Relaxed point defects in Ce6Pd16Al7 (Fm-3m)

Each is one defect in a periodic cell, named by the atoms that it adds and removes. Nearby atoms may have rearranged, and its site needn't be the most stable one. Unless it was free, the lattice is the bulk crystal's, which may come from another functional.

One interstitial H atom (Al14Ce12HPd32), relaxed in r2SCAN with the lattice free:
59
Lattice="-0.0007 6.3968 6.3947 6.3982 -12.7942 -6.3947 19.1952 -12.7921 -19.1875" pbc="T T T"
Pd 23.444 -23.457 -23.432
Pd 23.449 -21.335 -21.31
Ce 22.872 -19.201 -19.179
Al 22.384 -16.003 -19.181
Pd 20.714 -17.672 -17.647
Pd 21.326 -14.943 -17.037
Ce 19.185 -12.805 -16.475
Al 19.18 -15.999 -15.985
Al 22.383 -12.805 -15.984
Al 19.184 -9.606 -15.984
Pd 17.053 -17.072 -14.915
Pd 17.651 -14.338 -14.311
Pd 20.71 -14.337 -14.309
Pd 17.652 -11.279 -14.309
Pd 20.714 -11.275 -14.319
Ce 15.478 -12.803 -12.786
Al 19.181 -12.808 -12.781
Al 15.989 -9.603 -12.784
Ce 19.185 -9.118 -12.785
H 19.184 -6.407 -12.787
Pd 17.651 -11.283 -11.254
Pd 14.309 -7.941 -11.254
Pd 14.919 -10.673 -10.652
Pd 17.039 -8.553 -10.645
Ce 12.783 -12.808 -10.093
Al 12.786 -9.607 -9.588
Al 15.989 -6.413 -9.59
Ce 12.789 -6.406 -9.082
Pd 8.533 -10.661 -8.53
Pd 10.653 -8.541 -8.523
Pd 14.917 -8.539 -8.521
Pd 14.921 -4.273 -8.524
Pd 11.263 -11.273 -7.922
Pd 14.32 -11.271 -7.923
Al 9.583 -9.611 -6.391
Ce 12.783 -9.1 -6.389
Ce 10.094 -6.411 -6.389
Ce 12.788 -3.717 -6.391
Al 9.587 -3.21 -6.39
Pd 7.92 -7.935 -4.866
Pd 7.92 -4.876 -4.864
Pd 11.251 -1.546 -4.857
Pd 10.65 -8.544 -4.256
Pd 10.654 -4.278 -4.26
Pd 8.519 -2.142 -4.26
Al 9.582 -6.404 -3.19
Al 6.392 -3.215 -3.19
Al 9.587 -0.011 -3.193
Ce 6.387 -6.409 -2.7
Pd 4.246 -4.271 -2.138
Pd 4.858 -1.541 -1.528
Pd 7.921 -1.534 -1.527
Ce 6.386 -3.699 0.004
Ce 2.7 -0.013 0.004
Al 6.39 -0.009 0
Pd 4.858 -1.542 1.538
Pd 4.861 1.52 1.528
Pd 2.123 2.122 2.135
Pd 2.128 4.243 4.257
